Relaxed structures: P4/mbm Nb3Si2(100) on Pm-3n Mo3Ge(100)

2 cells of Nb3Si2(100) on 2 of Mo3Ge(100), with [001] along [011]; the film is strained by +3.8% and −0.3% in the plane and −1.1% along its normal. The learned potential PET-MAD placed the film on the substrate, for up to three pairs of terminations. DFT then relaxed up to 6 Å on each side of the interface, with the rest of the substrate held and the rest of the film rigid, and the same atoms of each slab alone.

The interface (10 Ge, 30 Mo, 24 Nb and 16 Si atoms), relaxed in r2SCAN+rVV10:
80
Lattice="4.9318 4.9318 0 -4.9318 4.9318 0 0 0 38.4" pbc="T T F"
Ge -2.465 2.467 6.988
Ge 2.466 2.467 6.988
Mo -3.687 4.929 7.204
Mo -1.239 4.933 7.2
Mo 1.245 4.929 7.204
Mo 3.692 4.933 7.2
Mo 0.002 2.466 7.994
Mo 0.002 7.397 7.994
Mo -2.465 3.697 9.418
Mo 2.467 3.697 9.418
Mo -2.464 6.171 9.418
Mo 2.467 6.171 9.418
Ge -4.93 4.932 9.478
Ge 0.002 4.932 9.478
Mo 0 2.466 10.552
Mo 0 7.398 10.552
Ge -2.466 2.466 11.835
Ge 2.466 2.466 11.835
Mo -3.699 4.932 11.835
Mo -1.233 4.932 11.835
Mo 1.233 4.932 11.835
Mo 3.699 4.932 11.835
Mo -0.014 2.475 13.051
Mo 0.01 7.401 13.07
Mo -2.463 3.683 14.291
Mo 2.459 3.699 14.256
Ge 0.001 4.944 14.299
Ge 4.915 4.936 14.287
Mo -2.461 6.193 14.255
Mo 2.458 6.196 14.316
Mo -0.037 2.476 15.526
Mo 0.05 7.411 15.569
Ge 2.466 2.51 16.579
Mo -3.685 5.005 16.657
Mo -1.229 5.005 16.737
Ge -2.438 2.483 16.807
Mo 1.214 4.916 16.79
Mo 3.673 4.92 16.785
Mo -0.072 2.566 18.027
Mo 0.251 7.21 18.168
Nb -2.405 6.862 19.054
Nb 0.16 9.695 19.128
Si -0.509 5.014 19.408
Si -2.793 2.864 19.705
Nb 2.159 5.08 20.127
Nb -0.252 2.54 20.488
Nb -2.717 5.017 21.229
Nb -0.189 7.391 21.163
Si 2.091 2.805 21.497
Si 4.415 5.147 21.566
Nb 0.175 4.641 22.268
Nb 2.582 7.029 22.314
Si -1.656 6.43 23.173
Si 0.792 8.871 23.178
Nb 0.603 1.69 23.551
Nb 3.052 4.151 23.568
Nb -1.895 4.183 24.493
Nb 0.571 6.649 24.493
Si 0.779 3.962 24.819
Si 3.245 6.428 24.819
Nb -2.294 7.051 25.664
Nb 0.172 9.517 25.664
Si -0.44 5.21 26.507
Si 2.026 7.676 26.507
Nb -0.212 2.503 26.805
Nb 2.254 4.969 26.805
Nb -2.703 5.001 27.776
Nb -0.237 7.467 27.776
Si 2.025 2.733 28.168
Si 4.491 5.199 28.168
Nb 0.177 4.582 28.958
Nb 2.643 7.048 28.958
Si -1.678 6.436 29.899
Si 0.788 8.902 29.899
Nb 0.549 1.744 30.099
Nb 3.015 4.21 30.099
Nb -1.731 4.023 30.918
Nb 0.735 6.489 30.918
Si 0.803 3.956 31.485
Si 3.269 6.422 31.485

The strained slab of P4/mbm Nb3Si2(100) alone (24 Nb and 16 Si atoms), relaxed in r2SCAN+rVV10:
40
Lattice="4.9318 4.9318 0 -4.9318 4.9318 0 0 0 25.6" pbc="T T F"
Nb -2.273 7.059 6.632
Nb 0.193 9.525 6.632
Si -0.454 5.242 7.09
Si 2.012 7.708 7.09
Nb -0.309 2.631 7.805
Nb 2.157 5.097 7.805
Nb -2.787 5.109 8.519
Nb -0.321 7.575 8.519
Si 1.962 2.825 8.982
Si 4.428 5.291 8.982
Nb 0.147 4.641 9.733
Nb 2.613 7.107 9.733
Si -1.673 6.462 10.592
Si 0.792 8.928 10.592
Nb 0.593 1.727 10.98
Nb 3.059 4.193 10.98
Nb -1.893 4.218 11.921
Nb 0.573 6.684 11.921
Si 0.781 3.998 12.247
Si 3.247 6.463 12.247
Nb -2.292 7.087 13.092
Nb 0.174 9.553 13.092
Si -0.438 5.246 13.935
Si 2.027 7.712 13.935
Nb -0.21 2.538 14.232
Nb 2.256 5.004 14.232
Nb -2.701 5.037 15.204
Nb -0.235 7.502 15.204
Si 2.027 2.769 15.595
Si 4.493 5.235 15.595
Nb 0.179 4.618 16.385
Nb 2.645 7.084 16.385
Si -1.676 6.472 17.327
Si 0.79 8.938 17.327
Nb 0.551 1.78 17.527
Nb 3.017 4.246 17.527
Nb -1.729 4.059 18.345
Nb 0.737 6.525 18.345
Si 0.805 3.992 18.913
Si 3.271 6.458 18.913

The interface (10 Ge, 30 Mo, 24 Nb and 16 Si atoms), relaxed in r2SCAN+rVV10:
80
Lattice="4.9318 4.9318 0 -4.9318 4.9318 0 0 0 38.4" pbc="T T F"
Ge -2.465 2.467 7.187
Ge 2.466 2.467 7.187
Mo -3.687 4.929 7.402
Mo -1.239 4.933 7.399
Mo 1.245 4.929 7.402
Mo 3.692 4.933 7.399
Mo 0.002 2.466 8.192
Mo 0.002 7.397 8.192
Mo -2.465 3.697 9.617
Mo 2.467 3.697 9.617
Mo -2.464 6.171 9.616
Mo 2.467 6.171 9.616
Ge -4.93 4.932 9.676
Ge 0.002 4.932 9.676
Mo 0 2.466 10.75
Mo 0 7.398 10.75
Ge -2.466 2.466 12.034
Ge 2.466 2.466 12.034
Mo -3.699 4.932 12.034
Mo -1.233 4.932 12.034
Mo 1.233 4.932 12.034
Mo 3.699 4.932 12.034
Mo -0.01 2.465 13.235
Mo 0.009 7.405 13.287
Mo -2.464 3.676 14.48
Mo 2.464 3.686 14.475
Ge 0.014 4.947 14.484
Mo -2.464 6.194 14.458
Mo 2.468 6.189 14.486
Ge -0.001 9.847 14.504
Mo -0.016 2.45 15.68
Mo 0.011 7.411 15.823
Ge 2.468 2.492 16.854
Mo -3.713 4.951 16.927
Mo -1.25 4.982 16.856
Ge 2.481 7.346 16.939
Mo 3.674 4.906 16.991
Mo 1.238 4.961 16.962
Mo 0.025 2.551 18.108
Mo 0.307 7.292 18.512
Si -2.441 3.79 19.175
Si -0.233 4.905 19.159
Nb -2.407 6.612 19.33
Nb -0.055 9.746 19.476
Nb 2.123 4.859 20.154
Nb -0.319 2.48 20.511
Si -0.965 7.928 21.089
Si -3.421 5.478 21.335
Nb 1.693 7.725 21.565
Nb -0.804 5.311 21.675
Nb 1.748 2.804 22.578
Nb 4.187 5.221 22.578
Si 1.531 5.462 22.776
Si -0.998 3.018 22.918
Nb -2.816 4.842 23.74
Nb -0.33 7.327 23.677
Si 0.282 1.756 24.568
Si 2.748 4.221 24.568
Nb 0.072 4.442 24.894
Nb 2.538 6.908 24.894
Nb -2.393 6.909 25.878
Nb 0.073 9.375 25.878
Si -2.185 4.222 26.204
Si 0.281 6.688 26.204
Nb -0.335 2.38 27.033
Nb 2.131 4.846 27.033
Si -3.414 5.459 27.898
Si -0.948 7.925 27.898
Nb -0.741 5.251 28.177
Nb 1.725 7.717 28.177
Nb 1.685 2.826 29.132
Nb 4.151 5.292 29.132
Si -0.982 3.027 29.483
Si 1.484 5.493 29.483
Nb -2.806 4.845 30.389
Nb -0.34 7.311 30.389
Si 0.224 1.821 31.204
Si 2.689 4.287 31.204
Nb -0.032 4.543 31.288
Nb 2.434 7.008 31.288

The strained slab of P4/mbm Nb3Si2(100) alone (24 Nb and 16 Si atoms), relaxed in r2SCAN+rVV10:
40
Lattice="4.9318 4.9318 0 -4.9318 4.9318 0 0 0 25.6" pbc="T T F"
Si -2.208 4.313 6.946
Si 0.258 6.779 6.945
Nb -2.514 7.084 6.885
Nb -0.048 9.55 6.885
Nb -0.333 2.438 7.756
Nb 2.132 4.904 7.756
Si -3.443 5.548 8.666
Si -0.977 8.014 8.666
Nb -0.799 5.37 9.07
Nb 1.667 7.836 9.07
Nb 1.709 2.861 9.968
Nb 4.175 5.327 9.968
Si -0.951 3.058 10.269
Si 1.515 5.524 10.269
Nb -2.801 4.908 11.136
Nb -0.335 7.374 11.136
Si 0.295 1.803 11.983
Si 2.761 4.269 11.983
Nb 0.085 4.49 12.309
Nb 2.551 6.956 12.309
Nb -2.38 6.957 13.294
Nb 0.086 9.422 13.294
Si -2.172 4.27 13.62
Si 0.294 6.736 13.62
Nb -0.322 2.428 14.449
Nb 2.144 4.893 14.449
Si -3.401 5.507 15.313
Si -0.935 7.973 15.313
Nb -0.728 5.299 15.592
Nb 1.738 7.765 15.592
Nb 1.698 2.874 16.547
Nb 4.163 5.34 16.547
Si -0.969 3.075 16.898
Si 1.497 5.541 16.898
Nb -2.793 4.893 17.804
Nb -0.327 7.359 17.804
Si 0.236 1.869 18.62
Si 2.702 4.335 18.62
Nb -0.019 4.59 18.703
Nb 2.447 7.056 18.703

The interface (10 Ge, 30 Mo, 24 Nb and 16 Si atoms), relaxed in r2SCAN+rVV10:
80
Lattice="4.9318 4.9318 0 -4.9318 4.9318 0 0 0 38.4" pbc="T T F"
Mo 0.003 2.466 6.784
Mo 0.004 7.398 6.784
Ge -0.004 4.934 7.498
Ge 4.928 4.934 7.498
Mo -2.468 3.707 7.968
Mo 2.464 3.707 7.968
Mo -2.466 6.156 7.973
Mo 2.466 6.156 7.973
Mo 0.001 2.467 9.093
Mo 0.002 7.398 9.093
Mo -3.723 4.933 10.286
Mo -1.208 4.932 10.283
Mo 1.209 4.933 10.286
Mo 3.724 4.932 10.283
Ge -2.463 2.468 10.357
Ge -2.463 7.4 10.357
Mo 0.002 2.465 11.569
Mo 0.002 7.396 11.569
Ge 0 0 12.775
Mo -2.466 3.699 12.775
Mo 2.466 3.699 12.775
Ge 0 4.932 12.775
Mo -2.466 6.165 12.775
Mo 2.466 6.165 12.775
Mo 0.006 2.463 14.037
Mo 0 7.389 14.105
Mo 1.224 4.895 15.134
Ge -2.488 2.546 15.161
Mo -1.224 4.906 15.246
Mo 3.729 4.964 15.19
Ge -2.426 7.389 15.225
Mo -3.711 4.959 15.279
Mo 0.035 2.46 16.556
Mo -0.002 7.421 16.729
Mo 2.434 6.192 17.307
Mo 2.523 3.667 17.556
Ge 0.057 4.945 17.575
Mo -2.438 6.141 17.716
Ge -4.898 4.964 17.794
Mo -2.437 3.654 17.899
Nb 0.329 2.746 19.159
Nb 2.898 5.364 19.529
Si 1.002 7.207 19.756
Si -1.343 4.825 19.906
Nb -4.012 4.934 20.467
Nb -1.568 7.398 20.483
Nb -1.668 2.534 21.388
Nb 0.817 5.009 21.442
Si 1.059 2.309 21.677
Si 3.588 4.708 21.817
Nb -2.025 5.371 22.482
Nb 0.475 7.81 22.505
Si -0.191 3.531 23.371
Si 2.288 6.002 23.393
Nb 0.03 0.871 23.761
Nb 2.478 3.321 23.758
Nb -2.418 3.305 24.703
Nb 0.048 5.771 24.703
Si -2.639 5.979 25.029
Si -0.173 8.445 25.029
Nb 0.45 2.906 25.874
Nb 2.916 5.372 25.874
Si -1.39 4.76 26.717
Si 1.075 7.226 26.717
Nb -4.098 4.988 27.015
Nb -1.632 7.454 27.015
Nb -1.6 2.497 27.986
Nb 0.866 4.963 27.986
Si 1.064 2.293 28.377
Si 3.53 4.759 28.377
Nb -2.018 5.377 29.167
Nb 0.448 7.843 29.167
Si -0.165 3.522 30.109
Si 2.301 5.988 30.109
Nb 0.075 0.817 30.309
Nb 2.541 3.283 30.309
Nb -2.578 3.469 31.127
Nb -0.112 5.935 31.127
Si -2.645 6.003 31.695
Si -0.179 8.469 31.695
